Relaxed surfaces of PdSn (P63/mmc)

Miller indices refer to the conventional cell with roughly a = 4.1 Å, c = 5.5 Å. A slab's termination, or an adsorbate's site, needn't be the most stable one. Unless it was free, the lattice is the bulk crystal's, which may come from another functional.

A (10-10) slab (8 Pd and 8 Sn atoms), relaxed in r2SCAN:
16
Lattice="4.0921 0 0 0 5.5496 0 0 0 27.2743" pbc="T T F"
Sn 0 4.162 7.39
Pd 2.046 2.783 8.424
Pd 2.046 5.542 8.424
Sn 0 1.387 9.477
Sn 2.046 4.162 10.744
Pd 0 0.013 11.865
Pd 0 2.762 11.865
Sn 2.046 1.387 13.062
Sn 0 4.162 14.212
Pd 2.046 2.788 15.409
Pd 2.046 5.537 15.409
Sn 0 1.387 16.531
Sn 2.046 4.162 17.798
Pd 0 0.008 18.85
Pd 0 2.767 18.85
Sn 2.046 1.387 19.884

A (10-11) slab (20 Pd and 20 Sn atoms), relaxed in r2SCAN:
40
Lattice="6.8952 0 0 -2.4286 7.8156 0 0 0 29.2142" pbc="T T F"
Sn 1.144 6.937 8.273
Pd 3.628 7.533 8.33
Sn 6.085 2.281 8.616
Sn 3.137 3.092 8.635
Pd 1.606 0.908 8.856
Pd 0.741 4.316 8.941
Sn -1.483 5.775 8.993
Pd 3.005 5.419 10.129
Pd 4.191 1.035 10.216
Sn 1.829 0.532 11.435
Pd -0.347 2.174 11.414
Sn 0.909 4.548 11.594
Sn 4.09 3.362 11.74
Pd -1.542 5.751 11.775
Sn 3.198 7.424 11.985
Pd 0.78 6.817 13.119
Pd 1.925 2.557 13.244
Sn -0.487 1.991 14.217
Pd 4.261 3.601 14.475
Sn -1.415 5.998 14.48
Sn 1.848 4.849 14.734
Pd 3.068 7.247 14.739
Sn 3.349 1.041 14.997
Pd 0.937 0.475 15.97
Pd -0.347 4.031 16.096
Sn 4.13 3.423 17.23
Pd 1.975 5.096 17.439
Sn 3.238 7.486 17.474
Sn -0.476 6.3 17.621
Pd 3.209 0.858 17.8
Sn 1.033 2.5 17.779
Pd 5.567 1.997 18.998
Pd 4.323 5.428 19.085
Sn 1.916 5.072 20.221
Pd -0.308 6.532 20.273
Pd 1.256 2.124 20.358
Sn 3.672 0.751 20.598
Sn 4.191 7.755 20.579
Pd 3.7 3.315 20.884
Sn -0.711 3.91 20.941

A (20-21) slab (28 Pd and 28 Sn atoms), relaxed in r2SCAN:
56
Lattice="8.1843 0 0 2.0461 11.6513 0 0 0 26.0959" pbc="T T F"
Sn 5.954 4.834 7.468
Sn 1.825 3.784 7.56
Pd 4.243 2.746 7.983
Pd 7.543 2.786 7.968
Sn 2.519 0.715 8.479
Sn 5.835 0.792 8.562
Pd 3.704 5.323 8.872
Pd 8.28 5.333 8.884
Sn 2.02 9.494 9.03
Sn 6.049 9.722 8.971
Pd 0.097 0.551 9.497
Pd 4.13 7.964 9.728
Pd 7.988 7.991 9.696
Sn 6.048 6.184 10.277
Sn 1.937 6.511 10.436
Pd 8.139 10.587 10.545
Sn 8.165 3.204 10.559
Sn 4.121 3.272 10.601
Pd 4.091 10.56 10.688
Pd 2.124 1.579 11.279
Pd 6.117 1.532 11.352
Pd 6.158 4.202 12.146
Pd 2.02 4.261 12.054
Sn 2.023 11.524 12.15
Sn 6.134 11.5 12.174
Sn 8.175 8.567 12.347
Sn 4.104 8.514 12.398
Pd 6.159 6.847 12.97
Pd 2.025 6.858 13.126
Sn 8.193 5.137 13.749
Sn 4.081 5.191 13.698
Sn 2.05 2.204 13.922
Sn 6.161 2.18 13.946
Pd 6.164 9.443 14.042
Pd 2.026 9.502 13.95
Pd 8.206 0.521 14.744
Pd 4.015 0.473 14.817
Pd 4.093 3.145 15.408
Sn 4.063 10.433 15.495
Sn 8.203 10.5 15.537
Pd 8.229 3.117 15.551
Sn 6.247 7.194 15.66
Sn 2.136 7.52 15.819
Pd 4.054 5.74 16.368
Pd 8.38 5.713 16.4
Pd 6.041 1.502 16.599
Sn 2.135 3.983 17.125
Sn 6.164 4.21 17.066
Pd 4.48 8.381 17.224
Pd 8.089 8.371 17.212
Sn 0.304 1.261 17.534
Sn 3.619 1.338 17.617
Pd 8.825 10.918 18.128
Pd 3.941 10.959 18.113
Sn 6.36 9.92 18.536
Sn 2.23 8.871 18.628

A (11-20) slab (14 Pd and 14 Sn atoms), relaxed in r2SCAN:
28
Lattice="5.5496 0 0 0 7.0878 0 0 0 26.5564" pbc="T T F"
Sn 1.387 1.26 7.186
Sn 4.162 5.828 7.186
Pd 0 3.544 7.272
Pd 2.775 3.544 7.272
Pd 0 0 9.166
Pd 2.775 0 9.166
Sn 4.162 2.351 9.196
Sn 1.387 4.736 9.196
Sn 1.387 1.177 11.22
Pd 0 3.544 11.246
Pd 2.775 3.544 11.246
Sn 4.162 5.911 11.22
Pd 0 0 13.278
Pd 2.775 0 13.278
Sn 4.162 2.357 13.278
Sn 1.387 4.731 13.278
Sn 1.387 1.177 15.337
Pd 0 3.544 15.311
Pd 2.775 3.544 15.311
Sn 4.162 5.911 15.337
Pd 0 0 17.39
Pd 2.775 0 17.39
Sn 4.162 2.351 17.36
Sn 1.387 4.736 17.36
Pd 0 3.544 19.285
Pd 2.775 3.544 19.285
Sn 1.387 1.26 19.37
Sn 4.162 5.828 19.37
